Relaxed structures: amorphous Hf54Si35Sr11 oxynitride with 43% N

A learned potential made each cell by melting and quenching, and DFT then relaxed it at 0 K.

A cell of the glass, with its volume free (Hf21N26O35Si14Sr4), relaxed in r2SCAN+rVV10:
100
Lattice="10.837 0 0 0 10.837 0 0 0 10.837" pbc="T T T"
Sr 1.286 9.914 0
N 3.054 4.886 0.05
Si 5.934 0.876 0.288
N 10.556 3.076 0.459
N 7.239 10.592 0.487
N 2.773 7.655 0.795
O 4.471 0.478 0.865
Hf 8.903 1.484 0.896
N 8.473 5.229 0.966
Hf 9.474 7.151 1.218
O 10.182 0.082 1.28
O 6.513 2.01 1.319
Hf 2.19 3.601 1.271
Hf 4.103 9.165 1.334
N 5.902 7.793 1.384
Hf 6.875 3.995 1.516
O 1.038 5.446 1.462
O 0.385 8.112 1.545
Hf 10.073 4.259 2.235
O 2.552 10.215 2.239
O 3.752 3.015 2.308
O 8.863 8.706 2.312
N 8.745 2.762 2.613
Hf 2.072 6.948 2.585
N 5.782 5.235 2.692
Hf 7.013 9.556 2.842
Hf 4.003 0.99 2.884
Si 5.593 6.954 2.863
Hf 10.616 9.512 2.999
N 5.128 10.165 3.114
O 0.922 3.512 3.233
O 9.99 6.083 3.184
O 4.002 7.469 3.203
O 2.72 5.211 3.633
O 10.835 0.578 3.769
N 6.56 7.759 4.037
O 1.209 8.078 3.996
N 8.007 0.129 4.053
Hf 4.613 4.212 4.12
N 2.648 1.087 4.508
N 5.011 2.237 4.548
Si 1.666 4.24 4.523
Hf 9.161 1.88 4.554
N 9.758 8.9 4.818
Si 1.03 1.04 4.938
Hf 10.333 6.942 5.035
Sr 3.386 9.255 4.976
Si 8.712 10.077 5.348
Si 3.615 2.058 5.519
O 0.216 2.344 5.472
O 0.796 5.186 5.511
O 8.114 3.22 5.575
N 2.845 3.611 5.62
O 5.679 5.05 5.586
Si 7.202 7.498 5.555
N 8.476 6.412 5.853
O 1.095 10.644 5.987
O 7.507 9.139 6.112
N 9.011 0.523 6.444
Sr 6.416 1.216 6.494
Hf 7.349 4.732 6.556
O 0.295 7.297 6.874
O 3.979 1.424 6.978
O 6.371 7.396 7.037
O 5.185 9.674 7.309
Hf 2.07 4.536 7.456
N 2.444 9.007 7.462
Si 1.362 10.346 7.543
Si 6.624 8.987 7.703
O 6.498 3.237 7.854
Si 1.492 7.667 7.866
Si 9.33 0.03 8.033
O 10.662 9.883 8.062
N 2.476 6.346 8.243
Sr 9.304 7.473 8.343
N 7.971 9.904 8.525
N 1.789 0.788 8.558
N 3.618 3.729 8.565
O 0.416 3.91 8.602
N 7.974 5.157 8.737
Hf 4.136 8.332 8.693
Hf 3.684 1.703 8.963
O 9.707 1.099 9.257
Si 6.975 3.82 9.276
O 4.785 6.388 9.376
O 0.912 8.021 9.361
N 6.163 8.505 9.379
O 5.579 1.336 9.6
Hf 0.598 2.158 9.561
Si 4.282 4.822 9.764
Hf 9.513 4.524 9.995
Si 7.484 9.374 10.132
O 3.689 9.542 10.101
O 8.019 2.938 10.232
O 10.434 6.206 10.303
N 5.861 4.423 10.455
Hf 1.695 6.433 10.489
Hf 6.553 6.753 10.534
N 8.323 7.969 10.589
O 2.326 2.143 10.674

A cell of the glass, with its volume free (Hf21N26O34Si13Sr5), relaxed in r2SCAN+rVV10:
99
Lattice="10.8629 0 0 0 10.8629 0 0 0 10.8629" pbc="T T T"
Sr 1.207 3.652 0.05
Hf 3.208 0.854 0.062
O 6.58 5.828 0.052
N 1.533 10.548 0.212
Hf 6.551 1.2 0.402
N 0.688 6.157 0.38
Hf 7.525 7.896 0.425
O 8.444 1.988 0.528
N 5.382 7.996 0.565
Si 2.151 9.066 0.718
Si 5.1 6.333 0.779
Sr 9.937 0.012 0.949
Hf 7.713 3.927 0.892
O 7.063 10.114 0.938
O 0.726 1.971 1.535
N 4.799 0.783 1.78
O 1.018 8.406 1.778
O 8.729 8.499 1.948
O 3.323 9.268 1.865
Hf 5.329 9.645 1.859
Si 0.888 6.761 1.966
O 5.172 5.917 2.343
N 6.802 2.835 2.411
O 7.898 5.325 2.461
O 2.278 6.208 2.609
Si 0.469 2.527 3.003
O 10.592 6.464 3.048
O 4.279 3.648 3.068
N 9.79 3.163 3.243
N 8.882 0 3.347
Si 8.221 9.243 3.3
Hf 4.78 1.848 3.525
O 6.544 9.281 3.477
Hf 6.171 4.611 3.6
N 1.758 3.26 3.835
Hf 9.422 5.049 3.811
Sr 2.135 9.705 3.895
O 0.639 1 3.969
Hf 8.038 2.075 4.003
Hf 3.091 4.999 3.968
Si 10.04 0.358 4.524
O 8.701 8.306 4.558
N 3.339 0.99 4.928
N 6.211 2.247 4.891
Si 2.014 2.045 4.997
N 7.789 4.602 5.134
N 4.905 5.107 5.199
O 1.276 7.975 5.325
N 9.32 1.411 5.624
O 10.466 10.039 5.578
O 3.834 7.867 5.69
O 2.305 5.225 5.789
Hf 10.191 7.712 5.826
N 10.242 5.542 5.903
Sr 6.343 8.515 5.93
N 1.52 2.462 6.526
Si 8.621 5.377 6.487
Si 2.444 8.194 6.466
Hf 6.278 3.368 6.672
Si 9.593 0.186 6.804
Hf 4.067 5.865 6.928
Hf 3.796 0.721 7.132
N 8.216 6.991 7.052
O 2.409 9.692 7.114
Hf 1.095 4.539 7.246
N 8.253 10.146 7.319
O 7.275 1.787 7.38
O 10.767 8.42 7.607
N 5.422 10.365 7.606
N 4.654 2.435 7.663
O 2.339 7.112 7.663
O 8.174 4.473 7.792
Si 6.943 0.264 7.928
N 10.711 0.549 8.007
Si 1.093 1.703 7.992
N 5.62 4.901 8.016
O 5.155 7.348 8.012
N 2.812 4.755 8.436
Hf 9.008 8.566 8.626
O 0.465 3.045 8.706
Hf 6.984 6.296 8.658
N 2.38 0.865 8.783
O 0.258 5.671 8.867
Sr 8.93 2.494 9.015
Hf 1.131 9.898 8.986
Hf 4.467 3.691 9.239
Hf 5.058 8.934 9.303
N 7.027 8.475 9.369
O 7.254 0.567 9.5
Hf 2.213 6.427 9.653
O 10.19 9.478 9.907
N 8.87 6.875 9.991
N 2.64 8.402 10.055
Si 10.161 5.843 10.236
O 4.781 10.68 10.335
O 6.253 3.157 10.464
O 3.379 2.782 10.745
O 9.521 4.387 10.717
O 3.869 5.726 10.751

A cell of the glass, with its volume free (Hf21N26O35Si14Sr4), relaxed in r2SCAN+rVV10:
100
Lattice="10.9935 0 0 0 10.9935 0 0 0 10.9935" pbc="T T T"
Si 0.556 5.608 0.004
Hf 6.235 7.182 0.27
O 7.352 10.95 0.393
O 3.031 1.571 0.517
O 1.626 6.756 0.589
O 2.701 9.031 0.579
N 5.343 8.966 0.633
N 8.241 7.749 0.837
N 6.256 2.347 0.871
N 4.4 4.316 1.232
Si 9.079 6.317 1.212
Sr 1.264 0.052 1.389
O 8.544 4.707 1.531
O 0.563 4.781 1.522
O 10.079 9.804 1.588
Hf 9.933 3.016 1.797
Hf 6.467 4.373 1.868
Hf 4.118 2.323 2.044
Hf 2.937 5.619 2.023
O 6.166 6.41 2.038
O 4.866 0.235 2.192
Hf 4.199 9.218 2.232
Hf 6.818 0.928 2.525
O 8.748 1.699 2.593
O 0.55 2.134 2.573
N 9.87 6.726 2.719
N 3.595 7.244 2.955
O 3.039 3.863 3.104
Si 0.023 5.534 3.052
Hf 9.403 8.813 3.112
O 7.589 9.744 3.076
N 6.029 2.738 3.256
O 2.459 9.72 3.321
O 10.371 4.138 3.689
N 3.03 1.491 3.855
N 1.441 5.782 3.86
Hf 1.47 3.109 4.05
O 6.923 5.039 4.032
O 5.265 9.061 3.967
Hf 2.135 7.652 4.324
Si 2.427 10.985 4.367
O 0.231 8.486 4.464
Si 6.63 9.803 4.462
O 0.785 0.071 4.571
N 6.41 0.46 4.667
Si 6.51 3.583 4.681
Sr 5.434 6.805 4.692
O 9.47 10.055 4.821
Sr 9.262 1.466 5.163
Hf 4.683 1.431 5.329
Si 10.978 9.85 5.395
N 5.033 3.486 5.484
O 7.832 3.239 5.563
O 7.22 8.778 5.6
Sr 8.982 5.327 5.729
O 0.918 2.426 5.83
N 3.197 10.744 5.847
N 2.991 7.604 6.165
O 7.951 0.388 7.04
N 0.456 10.082 6.99
Hf 1.925 1.128 7.058
O 0.006 6.655 7.122
Hf 4.427 3.827 7.35
N 2.553 4.603 7.325
N 3.902 1.847 7.352
Hf 3.522 9.304 7.353
Hf 1.909 6.498 7.569
O 5.423 9.227 7.602
Hf 7.413 9.376 7.606
O 6.196 4.715 7.738
O 8.431 7.695 7.838
O 8.988 4.968 8.22
O 10.009 1.715 8.306
Si 8.536 0.988 8.429
N 2.609 10.791 8.67
Hf 9.85 6.691 8.753
N 1.521 2.356 8.939
Si 2.152 3.972 8.899
Hf 0.859 9.692 8.912
N 2.292 8.038 8.996
Hf 7.428 4.181 9.087
O 8.727 10.515 9.123
N 7.592 2.091 9.328
N 1.181 5.195 9.514
Hf 3.605 1.39 9.571
Si 0.051 1.811 9.613
N 3.812 3.74 9.556
O 6.991 8.928 9.74
O 10.383 8.506 9.783
N 5.421 0.392 9.872
O 0.215 0.244 10.143
Si 6.638 1.415 10.558
Si 4.587 4.879 10.619
N 6.348 5.104 10.566
Si 2.776 7.676 10.639
Si 6.05 10.005 10.595
N 9.963 6.002 10.794
N 4.062 6.541 10.76
O 10.394 2.592 10.884
Hf 8.979 9.417 10.887

A cell of the glass, with its volume free (Hf21N26O35Si14Sr4), relaxed in r2SCAN+rVV10:
100
Lattice="11.0323 0 0 0 11.0323 0 0 0 11.0323" pbc="T T T"
O 1.852 6.885 0.416
Hf 3.815 0.241 0.545
Hf 0.983 8.705 0.488
N 7.234 8.718 0.491
O 10.752 5.177 0.643
O 4.003 2.321 0.762
N 1.526 3.155 0.852
N 3.028 9.344 1.189
Hf 9.317 6.487 1.254
Hf 3.669 7.256 1.328
O 8.512 2.646 1.377
O 10.399 9.931 1.379
Hf 9.223 0.64 1.643
Hf 10.49 3.232 1.591
Si 3.04 3.361 1.64
N 7.337 5.593 1.668
N 3.231 5.127 1.857
Hf 1.112 5.83 2.135
N 5.549 7.433 2.138
N 0.028 7.548 2.126
O 4.973 10.969 2.216
O 6.147 2.395 2.455
Hf 6.913 9.117 2.464
N 7.533 0.093 2.703
Si 10.228 8.883 2.702
N 10.506 1.626 2.941
Hf 7.571 3.752 2.921
N 9.793 4.823 2.88
Si 6.315 6.196 2.962
N 8.699 8.249 2.999
Si 6.063 0.907 3.075
Hf 3.463 9.674 3.24
N 3.136 2.99 3.301
N 2.693 7.697 3.396
N 2.369 0.275 3.596
N 5.637 4.917 3.848
O 10.884 9.704 3.898
Hf 3.526 4.89 3.976
O 5.464 9.321 4.13
N 1.394 5.366 4.186
Hf 0.421 0.491 4.349
O 7.232 6.676 4.277
N 5.357 0.924 4.66
Hf 3.38 1.723 4.786
Hf 10.506 4.948 4.778
N 7.824 3.514 4.879
O 10.704 7.062 5.05
Hf 1.708 7.355 5.082
Hf 8.763 7.709 5.17
Si 5.321 10.381 5.396
Hf 6.955 5.098 5.63
O 3.675 10.097 5.71
O 3.45 6.298 5.848
O 8.919 9.512 5.793
O 3.505 3.733 5.896
O 10.257 0.649 6.134
N 1.794 1.116 6.123
O 8.971 5.755 6.062
N 1.213 9.213 6.354
N 10.513 3.729 6.532
Si 2.285 10.524 6.538
Sr 7.672 1.409 6.592
O 7.284 7.628 6.672
N 6.21 10.27 6.731
Si 3.759 5.022 6.879
O 5.441 4.916 7.174
Hf 10.295 9.725 7.198
Hf 0.193 2.014 7.353
Si 9.482 4.789 7.416
Si 7.027 9.027 7.455
O 7.826 4.444 7.652
O 9.864 8.015 8.104
O 2.74 10.642 8.129
O 3.101 5.444 8.248
O 8.196 9.923 8.309
Si 6.381 4.195 8.428
O 9.349 1.939 8.454
O 6.179 2.625 8.482
Sr 3.737 7.998 8.512
N 10.23 5.499 8.684
N 10.981 -0.001 8.806
O 6.165 8.549 8.839
O 1.19 2.617 9.111
Si 9.712 6.952 9.318
Si 1.552 10.583 9.283
O 1.618 8.983 9.622
Si 9.785 0.982 9.682
O 6.217 4.935 9.841
Sr 1.348 5.014 9.757
Hf 7.003 9.995 10.046
O 8.368 6.578 10.26
O 5.402 0.11 10.435
O 8.472 0.373 10.536
N 1.989 0.494 10.616
O 4.552 7.112 10.579
O 10.447 7.631 10.63
Si 1.162 1.992 10.657
Sr 6.356 2.527 10.921
N 10.535 1.725 11.015
Hf 6.468 6.755 11.022

A cell of the glass, with its volume free (Hf21N26O34Si13Sr5), relaxed in r2SCAN+rVV10:
99
Lattice="10.9662 0 0 0 10.9662 0 0 0 10.9662" pbc="T T T"
N 0.17 7.574 0.038
Si 2.585 5.196 0.141
Si 9.434 7.773 0.06
N 0.111 1.141 0.158
Hf 2.734 1.064 0.409
Hf 8.256 4.345 0.437
N 4.417 2.111 0.551
N 5.386 7.344 0.809
Hf 5.785 0.643 0.885
N 4.065 10.53 0.922
O 7.911 10.924 0.897
O 6.434 3.934 1.137
O 10.497 4.74 1.121
N 8.959 2.566 1.319
Hf 3.781 8.627 1.303
Hf 0.259 2.694 1.361
N 8.642 8.266 1.437
N 2.388 6.238 1.532
Si 1.05 7.363 1.524
O 1.733 8.808 1.871
Si 8.105 9.73 2.045
N 1.932 1.701 2.175
O 8.379 5.732 2.191
Hf 6.758 7.235 2.211
Si 9.994 5.573 2.432
O 6.585 9.257 2.524
O 10.91 6.898 2.68
N 6.287 1.386 2.774
O 3.841 4.035 2.9
Hf 8.352 1.647 3.016
Hf 5.887 3.696 3.114
N 8.954 10.541 3.3
O 10.485 2.099 3.395
Hf 3.753 5.943 3.419
O 3.913 8.099 3.383
N 5.777 5.806 3.482
Sr 0.713 10.692 3.471
O 10.079 4.658 3.736
Hf 2.774 2.419 3.88
N 7.536 3.229 4.381
Si 10.717 3.302 4.491
N 1.392 3.776 4.546
O 4.351 10.491 4.452
Hf 5.792 0.859 4.748
O 4.736 2.571 4.733
Si 3.724 9.029 4.729
O 2.081 9.111 5.038
Si 8.639 10.27 4.984
O 2.073 1.057 5.063
O 7.321 9.273 5.148
N 7.936 0.85 5.505
Sr 8.617 5.684 5.5
N 3.166 5.916 5.493
Si 8.337 2.57 5.787
N 10.034 9.695 5.821
N 9.915 3.148 5.921
O 0.086 6.388 5.866
Hf 1.457 4.963 6.122
Hf 0.546 8.278 6.141
N 4.455 8.39 6.131
Sr 5.244 4.304 6.745
O 6.609 6.33 6.666
Si 3.585 7.049 6.739
Hf 6.498 8.319 6.722
O 5.235 0.873 6.841
Sr 2.915 0.213 7.047
O 8.519 7.772 7.19
N 7.49 2.907 7.276
O 2.211 7.711 7.413
O 7.33 10.035 7.794
Hf 6.837 0.995 7.921
O 1.626 4.041 7.905
O 8.98 5.173 7.891
O 4.209 6.198 7.954
Hf 9.321 9.6 7.958
O 0.055 8.456 8.082
Si 8.107 3.896 8.526
O 3.958 3.219 8.767
Hf 7.844 6.683 8.76
O 6.174 7.809 8.843
N 9.928 0.372 8.873
N 1.914 1.471 9.074
Si 2.328 3.106 9.104
N 6.845 4.76 9.415
Sr 10.899 5.072 9.485
Hf 1.537 8.148 9.467
Si 0.529 0.56 9.568
O 8.865 8.467 9.654
N 9.094 3.281 9.753
O 2.153 6.172 9.828
O 1.396 10.116 9.78
N 6.682 1.51 9.919
Hf 4.728 6.839 9.863
O 3.449 8.35 10.198
Hf 5.365 3.346 10.275
Hf 8.925 1.357 10.542
O 8.841 6.242 10.573
N 1.816 3.672 10.731
O 4.204 5.032 10.797

A cell of the glass, with its volume free (Hf21N26O35Si14Sr4), relaxed in r2SCAN+rVV10:
100
Lattice="10.954 0 0 0 10.954 0 0 0 10.954" pbc="T T T"
O 3.703 8.112 0.131
N 6.628 1.868 0.208
N 9.504 2.532 0.243
Hf 8.471 9.14 0.31
O 4.28 3.604 0.434
O 7.404 7.371 0.489
O 7.533 4.461 0.59
O 1.203 1.877 0.862
N 8.434 0.062 1.011
Hf 5.493 8.032 1.012
Hf 2.172 0.07 1.138
O 10.02 8.262 1.195
Hf 6.317 0.178 1.448
Hf 6.022 3.319 1.438
Si 0.604 7.955 1.377
N 4.143 0.349 1.474
Sr 2.21 4.02 1.748
N 9.769 5.293 1.803
N 5.556 6.064 1.848
Hf 7.725 5.998 2.022
O 1.266 9.313 2.129
N 1.131 6.734 2.388
O 6.248 9.264 2.419
O 6.726 1.761 2.895
Si 3.721 0.966 3.045
N 4.205 2.616 3.096
Sr 9.445 2.813 3.053
Si 10.841 5.685 3.11
N 3.988 7.977 3.15
N 2.038 0.758 3.22
Si 4.73 6.443 3.244
O 8.206 7.437 3.269
O 7.399 4.493 3.451
N 0.639 4.248 3.681
O 3.738 5.174 3.699
Hf 2.136 7.945 3.854
Hf 0.538 10.546 3.984
N 4.496 0.053 4.318
Si 4.06 3.667 4.362
Hf 5.492 9.106 4.419
O 5.762 6.76 4.483
Si 9.236 7.712 4.481
N 9.843 9.284 4.467
N 10.389 6.465 4.602
O 7.047 10.501 4.619
Hf 6.092 1.367 4.798
N 10.324 1.058 4.879
O 5.591 3.526 5.097
Hf 6.82 5.215 5.245
N 1.906 9.564 5.166
Hf 1.561 4.953 5.334
O 2.389 6.82 5.503
Hf 8.805 10.62 5.605
N 3.044 3.587 5.696
O 8.1 7.451 5.786
Hf 3.049 0.316 6.001
O 7.704 1.609 6.086
N 5.558 8.741 6.423
Si 10.828 1.382 6.465
O 4.783 1.399 6.624
O 8.031 4.538 6.607
N 1.529 1.424 6.922
O 5.46 5.248 6.915
Si 7.096 8.278 6.957
Hf 2.512 8.224 7.094
O 10.211 2.742 7.182
Hf 4.549 3.398 7.199
O 0.846 4.826 7.169
Sr 9.771 6.103 7.222
N 10.212 0.013 7.317
N 7.923 9.705 7.389
N 3.029 10.133 7.659
Hf 8.218 2.63 7.768
N 0.734 8.441 8.047
O 7.274 7.125 8.125
Hf 1.314 3.198 8.202
O 6.304 3.15 8.23
Si 9.03 10.456 8.448
Hf 6.71 5.26 8.525
Hf 1.14 10.618 8.466
Sr 5.586 10.631 8.519
O 3.065 7.163 8.684
N 3.253 3.609 8.795
O 8.533 4.368 9.01
N 8.314 0.929 9.135
O 0.527 1.54 9.323
Si 10.804 8.021 9.426
N 9.722 9.365 9.62
O 5.197 5.422 9.749
O 10.103 6.564 9.653
O 0.465 3.869 10.141
Si 3.903 4.512 10.094
Si 2.747 7.161 10.244
O 1.722 10.35 10.322
Si 0.132 2.307 10.69
O 2.768 5.589 10.721
O 1.154 7.75 10.701
Si 8.253 1.367 10.835
Hf 9.501 4.694 10.783
O 6.326 9.65 10.8
